Relaxed structures: P63/mmc CuScO2(11-20) on Pm-3m SrTiO3(100)

1 cell of CuScO2(11-20) on 4 of SrTiO3(100), with [1-100] along [011]; the film is strained by −0.8% and −3.0% in the plane and +1.9% along its normal. The learned potential PET-MAD placed the film on the substrate, for up to three pairs of terminations. DFT then relaxed up to 6 Å on each side of the interface, with the rest of the substrate held and the rest of the film rigid, and the same atoms of each slab alone.

The interface (24 Cu, 108 O, 24 Sc, 20 Sr and 20 Ti atoms), relaxed in r2SCAN+rVV10:
196
Lattice="3.902 3.902 0 -7.804 7.804 0 0 0 51.2" pbc="T T F"
Ti 1.89 1.905 6.946
O 0.046 1.98 6.859
O -1.913 3.937 6.852
O 1.989 3.937 6.852
Ti -2.012 5.806 6.946
Ti 1.89 5.806 6.946
O -3.856 5.881 6.859
O 0.046 5.881 6.859
O -5.815 7.839 6.852
O -1.913 7.839 6.852
Ti -2.012 9.708 6.946
O -3.856 9.783 6.859
Sr -0.035 3.886 8.687
Sr 3.867 3.886 8.687
Sr -3.937 7.787 8.687
Sr -0.035 7.787 8.687
O -1.932 1.957 8.787
O -5.834 5.859 8.787
O -1.932 5.859 8.787
O -5.834 9.761 8.787
O 0.022 1.952 10.737
O -1.923 3.902 10.738
O 1.979 3.902 10.738
O -3.88 5.854 10.737
O 0.022 5.854 10.737
O -5.825 7.804 10.738
O -1.923 7.804 10.738
O -3.88 9.756 10.737
Ti 1.908 1.948 10.755
Ti -1.994 5.85 10.755
Ti 1.908 5.85 10.755
Ti -1.994 9.752 10.755
Sr 0 0 12.676
O -1.951 1.951 12.676
O 1.951 1.951 12.676
Sr -3.902 3.902 12.676
Sr 0 3.902 12.676
O -5.853 5.853 12.676
O -1.951 5.853 12.676
Sr -3.902 7.804 12.676
Ti -1.951 1.951 14.627
O 0 1.951 14.627
Ti 1.951 1.951 14.627
O -1.951 3.902 14.627
O 1.951 3.902 14.627
Ti -5.853 5.853 14.627
O -3.902 5.853 14.627
Ti -1.951 5.853 14.627
O 0 5.853 14.627
O -5.853 7.804 14.627
O -1.951 7.804 14.627
O -3.902 9.755 14.627
Sr 0 0 16.578
O -1.951 1.951 16.578
O 1.951 1.951 16.578
Sr -3.902 3.902 16.578
Sr 0 3.902 16.578
O -5.853 5.853 16.578
O -1.951 5.853 16.578
Sr -3.902 7.804 16.578
Ti -1.951 1.951 18.529
O 0 1.951 18.529
Ti 1.951 1.951 18.529
O -1.951 3.902 18.529
O 1.951 3.902 18.529
Ti -5.853 5.853 18.529
O -3.902 5.853 18.529
Ti -1.951 5.853 18.529
O 0 5.853 18.529
O -5.853 7.804 18.529
O -1.951 7.804 18.529
O -3.902 9.755 18.529
Sr 0 0.001 20.434
Sr -3.903 3.903 20.434
O -1.95 1.95 20.484
O 1.952 1.952 20.46
Sr 0 3.903 20.46
O -5.852 5.852 20.484
O -1.951 5.853 20.461
Sr -3.902 7.806 20.46
Ti -1.953 1.954 22.411
O -1.958 3.873 22.398
O 1.96 3.93 22.401
O -3.93 5.846 22.401
Ti -5.854 5.856 22.411
O -3.872 9.761 22.398
O -0.002 1.946 22.462
Ti 1.96 1.963 22.495
Ti -1.962 5.846 22.495
O 0.004 5.857 22.459
O -5.858 7.801 22.459
O -1.944 7.806 22.463
Sr 0.004 0.007 24.151
Sr -0.005 7.801 24.15
Sr -0.001 3.902 24.333
O -2.064 5.732 24.324
Sr -3.9 7.808 24.334
O -5.732 9.869 24.324
O -1.953 1.953 24.483
O -5.854 5.857 24.483
Sc -1.95 1.949 26.545
O 0.007 2.518 26.514
O 0.002 5.259 26.521
Sc -5.848 5.854 26.545
O -5.256 7.804 26.521
O -2.516 7.799 26.515
Cu -1.316 6.471 26.659
Cu -6.467 9.123 26.659
Sc 0.014 3.887 28.041
Sc -3.884 7.793 28.041
O -1.998 3.281 28.093
Cu -3.257 4.527 28.096
O 2.021 4.507 28.084
O -4.504 5.786 28.084
O -3.278 9.805 28.094
Cu -4.527 11.062 28.096
Sc -1.937 1.938 29.738
O 0.051 2.554 29.718
O -0.023 5.224 29.718
Sc -5.838 5.842 29.739
Cu -1.281 6.495 29.673
O -5.221 7.83 29.718
O -2.551 7.755 29.718
Cu -6.491 9.09 29.671
O -1.981 3.272 31.347
Sc 0.015 3.89 31.336
O 2.012 4.507 31.346
O -4.504 5.795 31.346
Sc -3.888 7.792 31.336
O -3.269 9.788 31.348
Cu -3.243 4.533 31.355
Cu -4.533 11.047 31.355
Sc -1.933 1.939 32.974
O 0.058 2.562 32.974
O -0.024 5.219 32.974
Sc -5.836 5.838 32.974
Cu -1.283 6.493 32.972
O -2.557 7.75 32.973
O -5.218 7.829 32.974
Cu -6.479 9.1 32.974
O -1.975 3.268 34.611
Sc 0.018 3.89 34.611
Cu -3.234 4.542 34.609
O 2.009 4.513 34.611
O -4.508 5.798 34.61
Sc -3.885 7.789 34.611
O -3.267 9.78 34.611
Cu -4.528 11.051 34.611
Sc -1.933 1.939 36.248
O 0.058 2.562 36.248
O -0.024 5.219 36.247
Sc -5.836 5.838 36.248
Cu -1.283 6.493 36.245
O -2.557 7.75 36.247
O -5.218 7.829 36.248
Cu -6.479 9.1 36.248
O -1.975 3.268 37.884
Sc 0.018 3.89 37.884
Cu -3.234 4.542 37.882
O 2.009 4.513 37.885
O -4.508 5.798 37.884
Sc -3.885 7.789 37.885
O -3.267 9.78 37.885
Cu -4.528 11.051 37.885
Sc -1.933 1.939 39.521
O 0.058 2.562 39.522
O -0.024 5.219 39.521
Sc -5.836 5.838 39.521
Cu -1.283 6.493 39.519
O -2.557 7.75 39.521
O -5.218 7.829 39.522
Cu -6.479 9.1 39.522
Sc 0.018 3.889 41.098
Sc -3.887 7.788 41.097
O -1.973 3.265 41.152
Cu -3.238 4.536 41.166
O 2.007 4.515 41.151
O -4.512 5.799 41.15
O -3.262 9.78 41.152
Cu -4.528 11.051 41.171
O 0.066 2.552 42.748
Cu -1.306 6.467 42.711
O -2.552 7.739 42.748
Cu -6.464 9.113 42.71
O -0.031 5.226 42.752
O -5.224 7.838 42.751
Sc -1.933 1.938 42.879
Sc -1.936 9.738 42.877
Sc 0.019 3.885 44.22
Cu -3.159 4.613 44.242
Sc -3.885 7.786 44.22
Cu -4.601 10.976 44.245
O -1.889 3.36 44.37
O 1.925 4.418 44.372
O -4.416 5.88 44.369
O -3.36 9.694 44.368

The strained slab of P63/mmc CuScO2(11-20) alone (24 Cu, 48 O and 24 Sc atoms), relaxed in r2SCAN+rVV10:
96
Lattice="3.902 3.902 0 -7.804 7.804 0 0 0 32" pbc="T T F"
O -0.026 2.459 7.059
O 0.067 5.314 7.056
O -5.309 7.742 7.056
O -2.453 7.835 7.059
Sc -1.931 1.938 7.216
Sc -5.834 5.838 7.216
Cu -1.177 6.591 7.169
Cu -6.584 8.987 7.17
Sc 0.021 3.888 8.54
Sc -3.882 7.788 8.54
O -1.982 3.276 8.684
Cu -3.287 4.484 8.739
O 2.022 4.503 8.685
O -4.497 5.787 8.686
O -3.27 9.791 8.684
Cu -4.48 11.095 8.74
Cu -1.274 6.498 10.249
Cu -6.492 9.084 10.248
Sc -1.932 1.939 10.335
O 0.059 2.56 10.27
O -0.021 5.219 10.268
Sc -5.836 5.84 10.335
O -5.213 7.83 10.269
O -2.554 7.75 10.27
O -1.975 3.274 11.923
Sc 0.019 3.89 11.892
Cu -3.24 4.533 11.919
O 2.014 4.506 11.923
O -4.5 5.796 11.922
Sc -3.886 7.791 11.893
O -3.269 9.785 11.923
Cu -4.53 11.046 11.918
Sc -1.931 1.939 13.543
O 0.06 2.562 13.543
O -0.022 5.219 13.543
Sc -5.834 5.838 13.543
Cu -1.28 6.493 13.541
O -2.555 7.75 13.542
O -5.215 7.829 13.543
Cu -6.477 9.1 13.543
O -1.973 3.268 15.18
Sc 0.02 3.89 15.18
Cu -3.231 4.542 15.178
O 2.011 4.513 15.18
O -4.506 5.798 15.179
Sc -3.883 7.789 15.18
O -3.264 9.78 15.18
Cu -4.526 11.051 15.18
Sc -1.931 1.939 16.817
O 0.06 2.562 16.817
O -0.022 5.219 16.816
Sc -5.834 5.838 16.817
Cu -1.28 6.493 16.814
O -2.555 7.75 16.816
O -5.215 7.829 16.817
Cu -6.477 9.1 16.817
O -1.973 3.268 18.453
Sc 0.02 3.89 18.453
Cu -3.231 4.542 18.451
O 2.011 4.513 18.454
O -4.506 5.798 18.453
Sc -3.883 7.789 18.453
O -3.264 9.78 18.454
Cu -4.526 11.051 18.454
Sc -1.931 1.939 20.09
O 0.06 2.562 20.09
O -0.022 5.219 20.09
Sc -5.834 5.838 20.09
Cu -1.28 6.493 20.088
O -2.555 7.75 20.09
O -5.215 7.829 20.091
Cu -6.477 9.1 20.091
O -1.971 3.265 21.721
Sc 0.02 3.889 21.667
Cu -3.236 4.536 21.735
O 2.009 4.515 21.72
O -4.51 5.799 21.719
Sc -3.884 7.788 21.666
O -3.26 9.78 21.721
Cu -4.525 11.051 21.74
O 0.069 2.552 23.317
O -0.029 5.226 23.321
Cu -1.304 6.467 23.279
O -2.549 7.739 23.317
O -5.221 7.838 23.32
Cu -6.461 9.113 23.279
Sc -1.931 1.938 23.448
Sc -5.835 5.836 23.447
Sc 0.022 3.885 24.789
Cu -3.157 4.613 24.811
Sc -3.883 7.786 24.789
Cu -4.599 10.976 24.814
O -1.886 3.36 24.939
O 1.927 4.418 24.941
O -4.413 5.88 24.938
O -3.357 9.694 24.938

The interface (24 Cu, 108 O, 24 Sc, 20 Sr and 20 Ti atoms), relaxed in r2SCAN+rVV10:
196
Lattice="3.902 3.902 0 -7.804 7.804 0 0 0 50.4" pbc="T T F"
O 1.948 1.948 6.545
O -1.954 5.85 6.545
O 1.948 5.85 6.545
O -1.954 9.752 6.545
Sr -3.898 3.904 6.754
Sr 0.004 3.904 6.754
Sr -7.8 7.806 6.754
Sr -3.898 7.806 6.754
Ti -1.95 1.952 8.446
Ti 1.952 1.952 8.446
Ti -5.852 5.854 8.446
Ti -1.95 5.854 8.446
O -0.001 1.949 8.491
O -1.952 3.9 8.491
O 1.95 3.9 8.491
O -3.903 5.851 8.491
O -0.001 5.851 8.491
O -5.854 7.802 8.491
O -1.952 7.802 8.491
O -3.903 9.753 8.491
Sr 0.002 0.001 10.499
O 1.95 1.949 10.457
Sr -3.9 3.903 10.499
Sr 0.002 3.903 10.499
O -1.952 5.851 10.457
O 1.95 5.851 10.457
Sr -3.9 7.805 10.499
O -1.952 9.753 10.457
Ti -1.951 1.951 12.392
O 0 1.951 12.392
Ti 1.951 1.951 12.392
O -1.951 3.902 12.392
O 1.951 3.902 12.392
Ti -5.853 5.853 12.392
O -3.902 5.853 12.392
Ti -1.951 5.853 12.392
O 0 5.853 12.392
O -5.853 7.804 12.392
O -1.951 7.804 12.392
O -3.902 9.755 12.392
Sr 0 0 14.343
O -1.951 1.951 14.343
O 1.951 1.951 14.343
Sr -3.902 3.902 14.343
Sr 0 3.902 14.343
O -5.853 5.853 14.343
O -1.951 5.853 14.343
Sr -3.902 7.804 14.343
Ti -1.951 1.951 16.294
O 0 1.951 16.294
Ti 1.951 1.951 16.294
O -1.951 3.902 16.294
O 1.951 3.902 16.294
Ti -5.853 5.853 16.294
O -3.902 5.853 16.294
Ti -1.951 5.853 16.294
O 0 5.853 16.294
O -5.853 7.804 16.294
O -1.951 7.804 16.294
O -3.902 9.755 16.294
Sr 0 0 18.245
O -1.951 1.951 18.245
O 1.951 1.951 18.245
Sr -3.902 3.902 18.245
Sr 0 3.902 18.245
O -5.853 5.853 18.245
O -1.951 5.853 18.245
Sr -3.902 7.804 18.245
O 1.974 3.915 20.055
Ti 1.915 5.831 20.128
O -1.926 7.805 20.122
O -3.887 9.753 20.143
O 0.011 1.976 20.212
Ti 1.927 1.966 20.184
O 0.017 5.843 20.164
O -3.901 5.873 20.245
Ti -1.986 5.865 20.249
Ti -1.981 9.716 20.221
O -1.958 3.896 20.279
O -5.853 7.81 20.293
O 2.061 2.199 22.11
Sr -0.063 3.959 22.092
O 1.939 5.619 22.108
Sr -3.942 7.815 22.13
Sr -3.904 11.648 22.078
O -1.86 5.991 22.168
Sr -0.062 7.79 22.195
O -2.047 9.537 22.206
O -5.963 7.87 23.706
O -3.887 6.007 23.78
O 0.044 2.203 23.855
O -1.933 3.923 23.888
Ti 2.026 5.771 23.898
Ti 1.829 1.831 23.986
O 0.167 5.973 24.088
Ti -2.13 5.699 24.206
O -3.839 9.645 24.22
Ti -1.944 9.698 24.199
O 2.396 4.022 24.381
O -1.649 7.835 24.615
O 1.776 2.038 25.946
O -2.942 5.158 25.967
O -5.983 6.823 26.019
Sc -0.013 7.069 25.977
Sc -4.151 10.8 25.952
Cu 0.678 3.518 26.271
O -0.222 5.067 26.373
Cu -4.337 6.223 26.521
Sc -5.848 8.557 27.543
O -0.105 0.375 27.557
Cu -1.266 1.75 27.571
O -2.51 3.042 27.559
Sc -1.73 4.955 27.622
O -1.285 7.062 27.626
Cu -2.703 8.152 27.635
O -3.986 9.4 27.552
O 1.824 2.216 29.137
Cu 0.637 3.563 29.183
O -3.209 5.027 29.224
Cu -4.523 6.231 29.174
Sc 0.069 6.937 29.223
O -5.899 7.37 29.247
Sc -4.022 10.726 29.201
O -0.507 4.939 29.331
O -0.101 0.369 30.827
O -1.315 6.978 30.842
Cu -2.627 8.189 30.836
Sc -5.915 8.805 30.833
O -3.922 9.421 30.828
Cu -1.312 1.679 30.85
O -2.542 2.97 30.863
Sc -1.941 4.975 30.857
O 1.897 2.353 32.471
Cu 0.638 3.628 32.469
O -0.636 4.884 32.471
O -3.297 4.964 32.472
Cu -4.558 6.234 32.472
Sc -0.013 6.875 32.471
O -5.825 7.501 32.471
Sc -3.914 10.78 32.471
O -0.054 0.403 34.108
Cu -1.312 1.677 34.106
O -2.587 2.933 34.108
Sc -1.964 4.923 34.108
O -1.345 6.915 34.109
Cu -2.607 8.185 34.109
Sc -5.865 8.829 34.108
O -3.874 9.452 34.108
O 1.897 2.353 35.745
Cu 0.638 3.628 35.743
O -0.636 4.884 35.745
O -3.297 4.964 35.746
Cu -4.558 6.234 35.746
Sc -0.013 6.875 35.745
O -5.825 7.501 35.745
Sc -3.914 10.78 35.745
O -0.054 0.403 37.382
Cu -1.312 1.677 37.38
O -2.587 2.933 37.382
Sc -1.964 4.923 37.382
O -1.345 6.915 37.383
Cu -2.607 8.185 37.383
Sc -5.865 8.829 37.382
O -3.874 9.452 37.382
O 1.897 2.353 39.019
Cu 0.638 3.628 39.017
O -0.636 4.884 39.019
O -3.297 4.964 39.02
Cu -4.558 6.234 39.019
Sc -0.013 6.875 39.019
O -5.825 7.501 39.019
Sc -3.914 10.78 39.019
O -0.052 0.4 40.649
O -2.591 2.933 40.648
Sc -1.966 4.923 40.595
O -1.341 6.915 40.65
Sc -5.865 8.828 40.596
O -3.876 9.454 40.648
Cu -1.317 1.67 40.664
Cu -2.607 8.185 40.668
O 1.89 2.36 42.249
Cu 0.615 3.601 42.208
O -0.63 4.873 42.245
O -3.302 4.972 42.249
Cu -4.543 6.248 42.207
O -5.817 7.491 42.245
Sc -0.014 6.873 42.375
Sc -3.914 10.778 42.376
Cu -1.238 1.748 43.74
Sc -1.964 4.921 43.718
Cu -2.68 8.111 43.743
Sc -5.864 8.824 43.718
O 0.032 0.495 43.868
O -2.494 3.014 43.867
O -1.439 6.829 43.866
O -3.958 9.356 43.87
